Relaxed structures: Ta4Au

Biaxial strain was applied to Ta4Au in the (010) plane. Positive strain is tensile. Indices refer to the conventional cell of the ordered crystal (Fmmm). On the cubic axes of the simpler crystal in which Ta and Au aren't told apart, (010) is of the type {110}. The atoms and the rest of the lattice relaxed, so that the only stress is the imposed one.

Ta4Au (Fmmm), relaxed in r2SCAN:
{"group": "Fmmm", "cell": {"a": 3.432, "b": 4.557, "c": 22.778}, "sites": [["Au", "4a", 0, 0, 0], ["Ta", "8i", 0, 0, 0.199], ["Ta", "8i", 0, 0, 0.3999]]}

Ta4Au (Fmmm), relaxed in HSE06:
{"group": "Fmmm", "cell": {"a": 3.462, "b": 4.546, "c": 22.695}, "sites": [["Au", "4a", 0, 0, 0], ["Ta", "8i", 0, 0, 0.199], ["Ta", "8i", 0, 0, 0.3994]]}

Ta4Au (Fmmm), -1% biaxial strain in the (010) plane, relaxed in r2SCAN:
{"group": "Fmmm", "cell": {"a": 3.398, "b": 4.603, "c": 22.549}, "sites": [["Au", "4a", 0, 0, 0], ["Ta", "8i", 0, 0, 0.1992], ["Ta", "8i", 0, 0, 0.3998]]}

Ta4Au (Fmmm), -1% biaxial strain in the (010) plane, relaxed in PBEsol:
{"group": "Fmmm", "cell": {"a": 3.377, "b": 4.555, "c": 22.509}, "sites": [["Au", "4a", 0, 0, 0], ["Ta", "8i", 0, 0, 0.1993], ["Ta", "8i", 0, 0, 0.3999]]}

Ta4Au (Fmmm), -1% biaxial strain in the (010) plane, relaxed in HSE06:
{"group": "Fmmm", "cell": {"a": 3.427, "b": 4.594, "c": 22.467}, "sites": [["Au", "4a", 0, 0, 0], ["Ta", "8i", 0, 0, 0.1991], ["Ta", "8i", 0, 0, 0.3994]]}

Ta4Au (Fmmm), -2% biaxial strain in the (010) plane, relaxed in r2SCAN:
{"group": "Fmmm", "cell": {"a": 3.363, "b": 4.653, "c": 22.321}, "sites": [["Au", "4a", 0, 0, 0], ["Ta", "8i", 0, 0, 0.1993], ["Ta", "8i", 0, 0, 0.3997]]}

Ta4Au (Fmmm), -2% biaxial strain in the (010) plane, relaxed in PBEsol:
{"group": "Fmmm", "cell": {"a": 3.343, "b": 4.604, "c": 22.282}, "sites": [["Au", "4a", 0, 0, 0], ["Ta", "8i", 0, 0, 0.1994], ["Ta", "8i", 0, 0, 0.3997]]}

Ta4Au (Fmmm), -2% biaxial strain in the (010) plane, relaxed in HSE06:
{"group": "Fmmm", "cell": {"a": 3.392, "b": 4.641, "c": 22.24}, "sites": [["Au", "4a", 0, 0, 0], ["Ta", "8i", 0, 0, 0.1992], ["Ta", "8i", 0, 0, 0.3993]]}

Ta4Au (Fmmm), -3% biaxial strain in the (010) plane, relaxed in r2SCAN:
{"group": "Fmmm", "cell": {"a": 3.329, "b": 4.713, "c": 22.094}, "sites": [["Au", "4a", 0, 0, 0], ["Ta", "8i", 0, 0, 0.1995], ["Ta", "8i", 0, 0, 0.3995]]}

Ta4Au (Fmmm), -3% biaxial strain in the (010) plane, relaxed in PBEsol:
{"group": "Fmmm", "cell": {"a": 3.309, "b": 4.658, "c": 22.054}, "sites": [["Au", "4a", 0, 0, 0], ["Ta", "8i", 0, 0, 0.1996], ["Ta", "8i", 0, 0, 0.3996]]}

Ta4Au (Fmmm), -3% biaxial strain in the (010) plane, relaxed in HSE06:
{"group": "Fmmm", "cell": {"a": 3.358, "b": 4.703, "c": 22.013}, "sites": [["Au", "4a", 0, 0, 0], ["Ta", "8i", 0, 0, 0.1993], ["Ta", "8i", 0, 0, 0.3993]]}

Ta4Au (Fmmm), -3% biaxial strain in the (010) plane, other dimensions held, relaxed in r2SCAN:
{"group": "Fmmm", "cell": {"a": 3.329, "b": 4.557, "c": 22.094}, "sites": [["Au", "4a", 0, 0, 0], ["Ta", "8i", 0, 0, 0.1994], ["Ta", "8i", 0, 0, 0.3999]]}

Ta4Au (Fmmm), -3% biaxial strain in the (010) plane, other dimensions held, relaxed in PBEsol:
{"group": "Fmmm", "cell": {"a": 3.309, "b": 4.496, "c": 22.054}, "sites": [["Au", "4a", 0, 0, 0], ["Ta", "8i", 0, 0, 0.1995], ["Ta", "8i", 0, 0, 0.4]]}

Ta4Au (Fmmm), -3% biaxial strain in the (010) plane, other dimensions held, relaxed in HSE06:
{"group": "Fmmm", "cell": {"a": 3.358, "b": 4.547, "c": 22.013}, "sites": [["Au", "4a", 0, 0, 0], ["Ta", "8i", 0, 0, 0.1993], ["Ta", "8i", 0, 0, 0.3997]]}
